Relaxed structures: Fr2ThI6

Films of Fr2ThI6 with (10-10) faces were cut to different thicknesses. Each has the bulk's composition, and bare surfaces. Indices refer to the conventional cell of the ordered crystal (P-3m1). The in-plane lattice was held at the bulk's, and all atoms relaxed.

Fr2ThI6 (P-3m1), relaxed in PBEsol:
{"group": "P-3m1", "cell": {"a": 8.396, "c": 6.87}, "sites": [["Fr", "2d", "1/3", "2/3", 0.2416], ["I", "6i", 0.1718, 0.3436, 0.7488], ["Th", "1a", 0, 0, 0]]}

Fr2ThI6 (P-3m1), relaxed in r2SCAN:
{"group": "P-3m1", "cell": {"a": 8.608, "c": 7.053}, "sites": [["Fr", "2d", "1/3", "2/3", 0.2446], ["I", "6i", 0.17, 0.3401, 0.7539], ["Th", "1a", 0, 0, 0]]}

The (10-10) surface of Fr2ThI6 (P-3m1), 7.3 Å film, relaxed in HSE06:
9
Lattice="8.6603 0 0 0 7.2042 0 0 0 18.0005" pbc="T T F"
I 4.33 1.826 6.564
Fr 0 1.878 7.004
I 2.115 5.543 7.638
I 6.545 5.543 7.638
Th 4.33 0 9
I 2.115 1.661 10.362
I 6.545 1.661 10.362
Fr 0 5.326 10.996
I 4.33 5.379 11.436

The (10-10) surface of Fr2ThI6 (P-3m1), 7.3 Å film, relaxed in PBEsol:
9
Lattice="8.3967 0 0 0 6.8715 0 0 0 18.0005" pbc="T T F"
I 4.198 1.803 6.577
Fr 0 1.752 7.02
I 2.017 5.212 7.649
I 6.38 5.212 7.649
Th 4.198 0 9
I 2.017 1.66 10.351
I 6.38 1.66 10.351
Fr 0 5.12 10.98
I 4.198 5.068 11.424

The (10-10) surface of Fr2ThI6 (P-3m1), 7.3 Å film, relaxed in r2SCAN:
9
Lattice="8.6072 0 0 0 7.0583 0 0 0 18.0005" pbc="T T F"
I 4.304 1.82 6.546
Fr 0 1.826 6.969
I 2.086 5.387 7.636
I 6.521 5.387 7.636
Th 4.304 0 9
I 2.086 1.671 10.364
I 6.521 1.671 10.364
Fr 0 5.232 11.031
I 4.304 5.238 11.454

The (10-10) surface of Fr2ThI6 (P-3m1), 14.5 Å film, relaxed in HSE06:
18
Lattice="8.6603 0 0 0 7.2042 0 0 0 25.2717" pbc="T T F"
I 4.33 1.798 6.382
Fr 0 1.874 6.931
I 2.071 5.538 7.587
I 6.59 5.538 7.587
Th 4.33 7.189 8.819
I 2.183 1.711 10.226
I 6.477 1.711 10.226
I 4.33 5.418 11.326
Fr 0 5.542 11.415
Fr 4.33 1.662 13.857
I 0 1.786 13.945
I 2.147 5.493 15.046
I 6.513 5.493 15.046
Th 0 0.015 16.453
I 2.26 1.666 17.685
I 6.401 1.666 17.685
Fr 4.33 5.33 18.34
I 0 5.406 18.89

The (10-10) surface of Fr2ThI6 (P-3m1), 14.5 Å film, relaxed in PBEsol:
18
Lattice="8.3967 0 0 0 6.8715 0 0 0 25.2717" pbc="T T F"
I 4.198 1.763 6.498
Fr 0 1.745 7.041
I 1.98 5.19 7.735
I 6.417 5.19 7.735
Th 4.198 6.868 8.943
I 2.07 1.716 10.315
I 6.327 1.716 10.315
I 4.198 5.128 11.441
Fr 0 5.234 11.436
Fr 4.198 1.638 13.836
I 0 1.743 13.831
I 2.128 5.155 14.957
I 6.268 5.155 14.957
Th 0 0.003 16.329
I 2.218 1.682 17.537
I 6.178 1.682 17.537
Fr 4.198 5.126 18.23
I 0 5.108 18.773

The (10-10) surface of Fr2ThI6 (P-3m1), 14.5 Å film, relaxed in r2SCAN:
18
Lattice="8.6072 0 0 0 7.0583 0 0 0 25.2717" pbc="T T F"
I 4.304 1.776 6.375
Fr 0 1.83 6.903
I 2.052 5.367 7.62
I 6.556 5.367 7.62
Th 4.304 7.051 8.849
I 2.143 1.725 10.237
I 6.464 1.725 10.237
Fr 0 5.349 11.411
I 4.304 5.296 11.38
Fr 4.304 1.71 13.861
I 0 1.762 13.891
I 2.161 5.334 15.034
I 6.446 5.334 15.034
Th 0 0.007 16.423
I 2.252 1.692 17.651
I 6.355 1.692 17.651
Fr 4.304 5.228 18.369
I 0 5.282 18.896

The (10-10) surface of Fr2ThI6 (P-3m1), 21.8 Å film, relaxed in HSE06:
27
Lattice="8.6603 0 0 0 7.2042 0 0 0 32.5429" pbc="T T F"
I 4.33 1.76 6.27
Fr 0 1.878 6.829
I 2.071 5.515 7.509
I 6.589 5.515 7.509
Th 4.33 7.181 8.729
I 2.186 1.716 10.115
I 6.475 1.716 10.115
I 4.33 5.431 11.257
Fr 0 5.454 11.308
Fr 4.33 1.749 13.78
I 0 1.754 13.765
I 2.188 5.481 14.996
I 6.473 5.481 14.996
Th 0 0 16.271
I 2.188 1.724 17.547
I 6.473 1.724 17.547
I 0 5.45 18.778
Fr 4.33 5.455 18.763
Fr 0 1.75 21.235
I 4.33 1.773 21.286
I 2.186 5.488 22.428
I 6.475 5.488 22.428
Th 4.33 0.023 23.814
I 2.071 1.689 25.034
I 6.589 1.689 25.034
Fr 0 5.326 25.713
I 4.33 5.444 26.273

The (10-10) surface of Fr2ThI6 (P-3m1), 21.8 Å film, relaxed in PBEsol:
27
Lattice="8.3967 0 0 0 6.8715 0 0 0 32.5429" pbc="T T F"
I 4.198 1.745 6.485
Fr 0 1.727 7.028
I 1.981 5.176 7.732
I 6.416 5.176 7.732
Th 4.198 6.859 8.935
I 2.072 1.716 10.297
I 6.325 1.716 10.297
I 4.198 5.136 11.449
Fr 0 5.224 11.435
Fr 4.198 1.646 13.847
I 0 1.737 13.781
I 2.166 5.151 15.012
I 6.231 5.151 15.012
Th 0 0 16.271
I 2.166 1.721 17.531
I 6.231 1.721 17.531
Fr 4.198 5.225 18.696
I 0 5.135 18.761
Fr 0 1.648 21.108
I 4.198 1.736 21.094
I 2.072 5.156 22.246
I 6.325 5.156 22.246
Th 4.198 0.012 23.608
I 1.981 1.695 24.811
I 6.416 1.695 24.811
Fr 0 5.145 25.515
I 4.198 5.127 26.058

The (10-10) surface of Fr2ThI6 (P-3m1), 21.8 Å film, relaxed in r2SCAN:
27
Lattice="8.6072 0 0 0 7.0583 0 0 0 32.5429" pbc="T T F"
I 4.304 1.758 6.277
Fr 0 1.812 6.805
I 2.052 5.352 7.533
I 6.555 5.352 7.533
Th 4.304 7.04 8.757
I 2.145 1.722 10.135
I 6.463 1.722 10.135
Fr 0 5.335 11.321
I 4.304 5.3 11.3
I 0 1.752 13.749
Fr 4.304 1.721 13.788
I 2.196 5.328 14.994
I 6.411 5.328 14.994
Th 0 0 16.271
I 2.196 1.73 17.549
I 6.411 1.73 17.549
I 0 5.306 18.794
Fr 4.304 5.338 18.755
Fr 0 1.724 21.222
I 4.304 1.759 21.243
I 2.145 5.336 22.408
I 6.463 5.336 22.408
Th 4.304 0.018 23.786
I 2.052 1.707 25.01
I 6.555 1.707 25.01
Fr 0 5.246 25.738
I 4.304 5.3 26.266
